Relaxed structures from a DFT study of gaseous Y(NH2)3; name: triamidoyttrium

They can include metastable forms and fragments. An ion may have rearranged or come apart. Learned potentials proposed many of the starting structures.

The neutral form of Y(NH2)3 (6 H, 3 N and 1 Y atoms, singlet), relaxed in ωB97X-D3(BJ):
10
pbc="F F F"
Y 0 -0.001 0
N 1.58 0.539 -1.371
H 2.578 0.475 -1.202
H 1.479 0.907 -2.31
N 0.485 -0.769 1.961
H 1.409 -0.929 2.346
H -0.17 -1.044 2.684
N -2.066 0.23 -0.59
H -2.889 0.002 -0.044
H -2.407 0.59 -1.474

The cation of Y(NH2)3 (6 H, 3 N and 1 Y atoms, charge +1, doublet), relaxed in ωB97X-D3(BJ):
10
pbc="F F F"
Y 0.498 -0.565 -0.987
N 1.48 1.263 -0.965
H 1.242 2.096 -1.493
H 2.245 1.523 -0.351
N 0.243 -1.221 1.088
H 0.373 -0.579 1.867
H -0.227 -2.041 1.461
N -1.606 -0.225 -0.405
H -2.355 -0.895 -0.253
H -1.893 0.645 0.039

The anion of Y(NH2)3 (6 H, 3 N and 1 Y atoms, charge -1, doublet), relaxed in ωB97X-D3(BJ):
10
pbc="F F F"
Y 0.015 -0.707 -0.224
N 1.499 0.431 -1.372
H 2.296 0.936 -1.003
H 1.548 0.503 -2.382
N 0.498 -0.627 1.915
H 1.339 -0.979 2.358
H -0.101 -0.28 2.654
N -1.994 0.105 -0.57
H -2.866 -0.279 -0.223
H -2.234 0.897 -1.154
